Relaxed point defects in Ti6Nb2C7 (P4332)

Each is one defect in a periodic cell, named by the atoms that it adds and removes. Nearby atoms may have rearranged, and its site needn't be the most stable one. Unless it was free, the lattice is the bulk crystal's, which may come from another functional.

One interstitial H atom (C28HNb8Ti24), relaxed in r2SCAN with the lattice free:
61
Lattice="8.7546 0.0003 0.0003 0.0003 8.7546 -0.0003 8.7551 8.7546 8.7546" pbc="T T T"
Ti 1.206 3.249 1.044
C 3.277 3.241 1.043
Ti 1.129 7.692 0.958
C 1.088 1.094 1.085
C 5.465 1.126 1.053
Ti 5.349 3.242 1.05
C 5.508 5.43 1.084
Nb 3.249 5.499 1.112
C 9.811 5.473 1.118
Ti 7.694 5.589 1.116
C 3.244 7.692 1.086
Nb 5.434 7.691 1.053
C 7.695 7.66 1.125
Ti 7.685 9.732 1.125
Ti 3.246 9.809 1.202
C 9.799 3.283 3.23
Ti 9.811 5.346 3.232
Ti 5.499 5.432 3.156
C 7.687 9.848 3.242
Nb 5.497 9.88 3.243
Ti 9.802 9.975 3.241
Nb 3.308 3.314 3.304
C 5.498 3.315 3.273
C 7.655 5.473 3.273
C 12.03 5.505 3.305
Ti 3.403 7.619 3.305
C 5.466 7.617 3.317
Ti 7.528 7.628 3.314
H 9.843 7.66 3.273
C 11.991 9.809 3.273
Ti 7.614 12.072 3.391
Ti 11.991 9.818 5.345
Ti 7.771 5.512 5.431
C 9.843 5.512 5.421
Ti 11.914 5.503 5.422
C 7.656 7.629 5.429
Nb 7.682 9.821 5.434
C 12.031 7.66 5.461
Ti 14.186 7.778 5.502
C 9.874 9.816 5.46
C 14.178 9.85 5.504
Ti 14.179 11.921 5.496
Nb 9.873 12.006 5.493
C 12.064 12.038 5.494
C 7.613 12.08 5.462
Ti 9.875 7.702 5.588
Ti 7.62 12.079 7.534
Nb 7.623 7.63 7.619
C 14.188 7.66 7.618
Ti 12.066 12.154 7.609
C 12.073 14.226 7.608
Ti 12.072 16.297 7.616
C 9.886 7.704 7.65
Ti 9.725 9.889 7.684
Ti 14.337 9.883 7.692
C 16.409 9.891 7.693
C 9.843 12.005 7.683
C 14.22 12.038 7.65
Nb 9.813 14.195 7.682
C 16.377 14.195 7.65
Ti 14.262 14.192 7.767
